Relaxed structures from a DFT study of these cases:
- RuO4 adsorbed on a full inhibitor layer of ethanol (bound by EtOH → C2H5O* + ½ H2; 6.7 per nm²) on bare TiN(100)
- the reaction RuO4 → RuO3* + O* at a full inhibitor layer of ethanol (bound by EtOH → C2H5O* + ½ H2; 6.7 per nm²) on bare TiN(100)
- RuO4 adsorbed on a full inhibitor layer of ethanol (bound by EtOH → C2H5O* + ½ H2; 6.7 per nm²), less one molecule per cell, on bare TiN(100)

They can include metastable forms and reference structures, such as a clean host or a free molecule. Learned potentials proposed many of the starting structures, and made any amorphous part.

A slab (C22H55N80O15RuTi80), relaxed in r2SCAN+rVV10 with the first 80 atoms held:
253
Lattice="13.3585 0 0 0 13.3585 0 0 0 25" pbc="T T F"
N 0 0 6
N 6.679 0 6
Ti 4.676 0.668 6
Ti 11.355 0.668 6
N 2.672 1.336 6
N 9.351 1.336 6
Ti 0.668 2.004 6
Ti 7.347 2.004 6
N 5.343 2.672 6
N 12.023 2.672 6
Ti 3.34 3.34 6
Ti 10.019 3.34 6
N 1.336 4.008 6
N 8.015 4.008 6
Ti 6.011 4.676 6
Ti 12.691 4.676 6
N 4.008 5.343 6
N 10.687 5.343 6
Ti 2.004 6.011 6
Ti 8.683 6.011 6
N 0 6.679 6
N 6.679 6.679 6
Ti 4.676 7.347 6
Ti 11.355 7.347 6
N 2.672 8.015 6
N 9.351 8.015 6
Ti 0.668 8.683 6
Ti 7.347 8.683 6
N 5.343 9.351 6
N 12.023 9.351 6
Ti 3.34 10.019 6
Ti 10.019 10.019 6
N 1.336 10.687 6
N 8.015 10.687 6
Ti 6.011 11.355 6
Ti 12.691 11.355 6
N 4.008 12.023 6
N 10.687 12.023 6
Ti 2.004 12.691 6
Ti 8.683 12.691 6
Ti 0 0 8.112
Ti 6.679 0 8.112
N 4.676 0.668 8.112
N 11.355 0.668 8.112
Ti 2.672 1.336 8.112
Ti 9.351 1.336 8.112
N 0.668 2.004 8.112
N 7.347 2.004 8.112
Ti 5.343 2.672 8.112
Ti 12.023 2.672 8.112
N 3.34 3.34 8.112
N 10.019 3.34 8.112
Ti 1.336 4.008 8.112
Ti 8.015 4.008 8.112
N 6.011 4.676 8.112
N 12.691 4.676 8.112
Ti 4.008 5.343 8.112
Ti 10.687 5.343 8.112
N 2.004 6.011 8.112
N 8.683 6.011 8.112
Ti 0 6.679 8.112
Ti 6.679 6.679 8.112
N 4.676 7.347 8.112
N 11.355 7.347 8.112
Ti 2.672 8.015 8.112
Ti 9.351 8.015 8.112
N 0.668 8.683 8.112
N 7.347 8.683 8.112
Ti 5.343 9.351 8.112
Ti 12.023 9.351 8.112
N 3.34 10.019 8.112
N 10.019 10.019 8.112
Ti 1.336 10.687 8.112
Ti 8.015 10.687 8.112
N 6.011 11.355 8.112
N 12.691 11.355 8.112
Ti 4.008 12.023 8.112
Ti 10.687 12.023 8.112
N 2.004 12.691 8.112
N 8.683 12.691 8.112
Ti 4.658 0.639 10.224
Ti 0.661 1.974 10.221
Ti 7.366 1.995 10.216
Ti 3.331 3.332 10.224
Ti 10.013 3.343 10.244
N 1.327 4.013 10.247
Ti 12.651 4.646 10.219
Ti 6.022 4.71 10.224
Ti 2.046 6.042 10.208
Ti 8.678 5.969 10.218
N 0.003 6.669 10.229
Ti 4.667 7.317 10.22
Ti 11.35 7.365 10.211
N 9.349 8.016 10.243
Ti 0.667 8.684 10.207
Ti 7.348 8.678 10.226
N 5.349 9.352 10.24
N 12.023 9.355 10.244
Ti 3.35 10.014 10.214
Ti 10.027 10.057 10.217
N 1.334 10.697 10.239
Ti 6.027 11.389 10.215
Ti 12.654 11.361 10.226
N 10.682 12.026 10.238
Ti 2.022 12.724 10.211
Ti 8.687 12.674 10.249
N 6.678 0.005 10.26
Ti 11.346 0.674 10.279
N 2.672 1.343 10.255
N 9.353 1.333 10.259
N 5.348 2.671 10.251
N 12.017 2.665 10.271
N 8.012 4.001 10.26
N 4.012 5.334 10.264
N 10.684 5.346 10.262
N 6.682 6.683 10.258
N 2.676 8.021 10.25
N 8.014 10.683 10.253
N 4.007 12.017 10.263
N 13.355 13.355 10.252
Ti 5.339 2.676 12.213
Ti 1.333 4.008 12.223
Ti 0.002 6.699 12.193
Ti 9.355 8.022 12.213
Ti 5.345 9.345 12.207
Ti 1.343 10.652 12.204
N 4.66 0.684 12.295
N 11.355 0.652 12.313
N 0.678 2.035 12.272
N 7.324 2.012 12.299
N 3.334 3.338 12.306
N 10.028 3.367 12.28
N 6.019 4.667 12.307
N 12.699 4.692 12.314
N 1.99 6.016 12.321
N 8.68 6.028 12.297
N 4.673 7.36 12.302
N 11.37 7.371 12.275
N 0.676 8.68 12.287
N 7.346 8.676 12.293
N 3.341 10.005 12.299
N 10.024 9.999 12.32
N 6.013 11.334 12.3
N 12.716 11.322 12.274
N 2.009 12.681 12.317
N 8.653 12.665 12.268
Ti 9.273 1.351 12.517
Ti 3.989 5.352 12.541
Ti 10.709 5.353 12.523
Ti 0.074 13.333 12.525
Ti 2.681 1.368 12.629
Ti 12.023 2.68 12.556
Ti 8.019 4.022 12.635
Ti 6.696 6.674 12.562
Ti 2.672 8.029 12.577
Ti 12.04 9.341 12.578
Ti 8.001 10.68 12.59
Ti 3.991 12.02 12.559
Ti 6.664 13.337 12.577
Ti 10.675 11.991 12.682
O 9.556 1.276 14.246
O 6.637 0.112 14.35
O 13.188 0.104 14.259
O 10.703 5.657 14.324
O 4.065 11.831 14.346
O 2.613 1.336 14.416
O 8.1 3.97 14.41
O 4.026 5.171 14.353
O 6.643 6.82 14.375
O 2.572 8.031 14.383
O 12.229 9.417 14.375
O 8.095 10.561 14.37
O 10.75 12.159 14.406
O 12.054 2.731 14.488
H 10.27 7.646 14.545
Ru 11.378 0.728 14.606
H 0.443 4.883 14.599
H 4.498 3.209 14.724
H 6.292 8.771 14.868
H 13.055 11.231 14.861
H 1.232 3.312 14.983
H 4.9 7.667 15.022
H 4.252 9.913 15
H 6.775 2.002 15.095
H 5.755 4.415 15.123
H 9.01 6.506 15.095
C 10.094 6.681 15.061
H 0.756 9.808 15.073
H 9.889 9.912 15.103
H 5.714 10.939 15.142
C 4.678 4.216 15.15
C 5.981 7.762 15.185
C 13.087 10.189 15.198
C 0.525 4.074 15.33
H 2.152 6.288 15.339
H 0.811 7.46 15.262
C 4.622 10.918 15.257
H 2.1 12.935 15.306
C 6.458 1.001 15.418
C 1.9 7.35 15.413
H 8.485 8.87 15.429
C 8.83 9.911 15.383
C 2.494 0.556 15.589
H 5.383 1.048 15.644
C 12.524 3.471 15.603
C 8.728 3.686 15.646
H 9.747 4.073 15.59
H 8.806 2.603 15.747
H 11.804 4.263 15.818
H 3.505 0.402 15.975
H 0.933 4.514 16.243
O 11.393 0.773 16.325
H 0.583 1.241 16.305
H 8.307 0.491 16.386
H 11.764 6.94 16.388
H 12.55 2.788 16.456
C 10.684 6.795 16.452
C 7.246 0.564 16.634
C 1.613 1.173 16.649
H 3.079 4.033 16.577
C 4.149 4.231 16.569
C 12.665 10.124 16.649
H 7.879 5.366 16.707
C 6.304 7.581 16.655
C 8.647 10.592 16.719
C 4.241 11.232 16.691
H 9.052 11.603 16.678
C 7.981 4.288 16.815
H 7.377 7.664 16.841
C 2.296 7.89 16.771
H 11.661 10.537 16.756
H 3.156 11.253 16.813
H 6.984 3.857 16.917
H 3.368 7.756 16.932
H 2.063 8.952 16.856
H 1.972 2.156 16.957
H 4.323 5.202 17.037
H 10.481 5.898 17.038
H 5.968 6.607 17.009
H 10.256 7.654 16.974
H 12.68 9.099 17.026
H 7.591 10.637 16.993
H 4.646 12.194 17.007
H 6.905 12.948 16.984
H 4.643 3.463 17.17
H 5.801 8.354 17.241
H 13.342 10.73 17.256
H 7.12 1.288 17.443
H 4.642 10.461 17.354
H 1.626 0.522 17.527
H 9.179 10.036 17.495
H 1.761 7.356 17.56
H 8.533 4.078 17.734

A slab (C22H55N80O15RuTi80, net moment 1.9 μB), relaxed in r2SCAN+rVV10 with the first 80 atoms held:
253
Lattice="13.3585 0 0 0 13.3585 0 0 0 25" pbc="T T F"
N 0 0 6
N 6.679 0 6
Ti 4.676 0.668 6
Ti 11.355 0.668 6
N 2.672 1.336 6
N 9.351 1.336 6
Ti 0.668 2.004 6
Ti 7.347 2.004 6
N 5.343 2.672 6
N 12.023 2.672 6
Ti 3.34 3.34 6
Ti 10.019 3.34 6
N 1.336 4.008 6
N 8.015 4.008 6
Ti 6.011 4.676 6
Ti 12.691 4.676 6
N 4.008 5.343 6
N 10.687 5.343 6
Ti 2.004 6.011 6
Ti 8.683 6.011 6
N 0 6.679 6
N 6.679 6.679 6
Ti 4.676 7.347 6
Ti 11.355 7.347 6
N 2.672 8.015 6
N 9.351 8.015 6
Ti 0.668 8.683 6
Ti 7.347 8.683 6
N 5.343 9.351 6
N 12.023 9.351 6
Ti 3.34 10.019 6
Ti 10.019 10.019 6
N 1.336 10.687 6
N 8.015 10.687 6
Ti 6.011 11.355 6
Ti 12.691 11.355 6
N 4.008 12.023 6
N 10.687 12.023 6
Ti 2.004 12.691 6
Ti 8.683 12.691 6
Ti 0 0 8.112
Ti 6.679 0 8.112
N 4.676 0.668 8.112
N 11.355 0.668 8.112
Ti 2.672 1.336 8.112
Ti 9.351 1.336 8.112
N 0.668 2.004 8.112
N 7.347 2.004 8.112
Ti 5.343 2.672 8.112
Ti 12.023 2.672 8.112
N 3.34 3.34 8.112
N 10.019 3.34 8.112
Ti 1.336 4.008 8.112
Ti 8.015 4.008 8.112
N 6.011 4.676 8.112
N 12.691 4.676 8.112
Ti 4.008 5.343 8.112
Ti 10.687 5.343 8.112
N 2.004 6.011 8.112
N 8.683 6.011 8.112
Ti 0 6.679 8.112
Ti 6.679 6.679 8.112
N 4.676 7.347 8.112
N 11.355 7.347 8.112
Ti 2.672 8.015 8.112
Ti 9.351 8.015 8.112
N 0.668 8.683 8.112
N 7.347 8.683 8.112
Ti 5.343 9.351 8.112
Ti 12.023 9.351 8.112
N 3.34 10.019 8.112
N 10.019 10.019 8.112
Ti 1.336 10.687 8.112
Ti 8.015 10.687 8.112
N 6.011 11.355 8.112
N 12.691 11.355 8.112
Ti 4.008 12.023 8.112
Ti 10.687 12.023 8.112
N 2.004 12.691 8.112
N 8.683 12.691 8.112
Ti 4.655 0.637 10.223
Ti 0.672 1.965 10.226
Ti 7.376 1.994 10.223
Ti 3.332 3.334 10.223
Ti 10.004 3.34 10.247
N 1.329 4.012 10.246
Ti 6.023 4.712 10.225
Ti 12.653 4.652 10.216
Ti 2.048 6.041 10.207
Ti 8.679 5.968 10.219
N 0.004 6.67 10.224
Ti 4.667 7.317 10.22
Ti 11.35 7.362 10.21
N 9.348 8.014 10.241
Ti 0.665 8.682 10.209
Ti 7.345 8.676 10.224
N 5.347 9.351 10.24
N 12.023 9.353 10.241
Ti 3.35 10.017 10.215
Ti 10.025 10.051 10.209
N 1.335 10.697 10.239
Ti 6.024 11.386 10.213
Ti 12.663 11.365 10.228
N 10.683 12.029 10.249
Ti 2.019 12.725 10.218
Ti 8.684 12.682 10.25
N 13.354 13.355 10.246
N 6.677 0.005 10.257
Ti 11.341 0.673 10.271
N 2.675 1.343 10.255
N 9.353 1.334 10.25
N 5.351 2.67 10.254
N 12.019 2.664 10.278
N 8.011 4.002 10.262
N 4.013 5.335 10.263
N 10.683 5.344 10.26
N 6.682 6.682 10.26
N 2.676 8.022 10.251
N 8.012 10.683 10.251
N 4.006 12.017 10.262
Ti 5.339 2.675 12.211
Ti 1.35 4.005 12.224
Ti 0 6.691 12.19
Ti 9.356 8.023 12.209
Ti 5.341 9.348 12.208
Ti 1.342 10.654 12.205
N 4.662 0.684 12.294
N 11.354 0.67 12.327
N 0.691 2.031 12.279
N 7.323 2.013 12.296
N 3.342 3.339 12.311
N 10.024 3.369 12.291
N 6.015 4.669 12.315
N 12.698 4.686 12.316
N 1.99 6.018 12.316
N 8.681 6.028 12.305
N 4.673 7.362 12.301
N 11.367 7.367 12.278
N 0.675 8.679 12.286
N 7.344 8.674 12.288
N 3.34 10.008 12.303
N 10.022 9.991 12.308
N 6.006 11.331 12.304
N 12.72 11.313 12.268
N 2.011 12.682 12.313
N 8.647 12.663 12.261
Ti 12.042 2.733 12.478
Ti 10.699 5.358 12.54
Ti 9.286 1.348 12.602
Ti 2.69 1.366 12.646
Ti 8.014 4.022 12.641
Ti 3.992 5.354 12.554
Ti 6.696 6.681 12.572
Ti 2.67 8.03 12.576
Ti 12.045 9.331 12.582
Ti 7.993 10.674 12.589
Ti 3.984 12.023 12.577
Ti 10.663 11.959 12.6
Ti 0.063 13.333 12.583
Ti 6.667 13.328 12.556
O 13.207 0.008 14.303
O 6.637 0.088 14.331
O 9.46 1.25 14.315
O 10.727 5.632 14.342
O 10.735 12.128 14.33
O 2.653 1.376 14.432
O 12.068 2.612 14.415
O 8.079 3.978 14.415
O 3.993 5.231 14.356
O 6.649 6.854 14.385
O 2.561 8.045 14.381
O 12.222 9.404 14.377
O 8.097 10.56 14.363
O 4.01 11.876 14.371
Ru 11.338 0.635 14.647
H 0.346 4.862 14.579
H 10.335 7.627 14.611
H 1.297 3.343 14.813
H 6.273 8.824 14.792
H 13.017 11.23 14.874
H 6.623 2.013 15.006
H 4.26 3.336 15.079
H 9.054 6.5 15.139
C 10.14 6.656 15.106
H 4.916 7.697 15.064
H 0.738 9.826 15.085
H 4.265 9.982 15.082
H 9.92 10.021 15.109
C 0.539 4.014 15.239
H 5.665 4.431 15.199
H 0.773 7.512 15.231
C 6.001 7.824 15.174
C 13.062 10.19 15.208
C 6.289 1.013 15.325
C 4.575 4.368 15.302
C 4.57 11.01 15.329
H 5.664 11.082 15.26
H 5.194 1.025 15.393
H 2.094 6.323 15.351
C 1.856 7.39 15.406
C 8.866 10 15.403
H 8.561 8.951 15.511
C 12.618 3.27 15.552
H 9.717 4.049 15.61
C 2.209 0.842 15.668
H 1.122 0.934 15.703
C 8.686 3.692 15.661
H 2.441 13.134 15.658
H 8.731 2.608 15.772
H 11.867 3.97 15.932
H 0.956 4.421 16.163
H 12.79 2.509 16.317
O 11.339 0.692 16.385
H 11.817 6.849 16.436
C 10.735 6.717 16.497
H 8.011 0.635 16.552
C 6.392 7.742 16.638
H 9.03 11.782 16.579
C 6.925 0.656 16.651
C 4.146 4.746 16.705
H 7.861 5.407 16.689
C 12.634 10.111 16.656
C 8.667 10.76 16.693
C 4.1 11.35 16.729
C 7.944 4.329 16.815
H 3.064 4.67 16.815
C 2.231 7.948 16.763
H 7.467 7.867 16.776
H 1.976 9.006 16.838
H 11.628 10.518 16.764
H 3.017 11.24 16.815
C 2.826 1.529 16.866
H 3.914 1.466 16.877
H 2.542 2.58 16.906
H 6.939 3.916 16.916
H 4.432 5.772 16.927
H 3.304 7.84 16.934
H 10.319 7.564 17.049
H 12.653 9.085 17.026
H 7.611 10.783 16.973
H 4.366 12.375 16.991
H 6.59 13.032 16.987
H 10.522 5.803 17.054
H 6.108 6.784 17.069
H 5.888 8.535 17.196
H 13.304 10.718 17.27
H 6.653 1.394 17.411
H 4.609 4.087 17.442
H 9.225 10.279 17.5
H 4.568 10.678 17.452
H 1.701 7.41 17.554
H 8.485 4.122 17.741
H 2.45 1.046 17.772
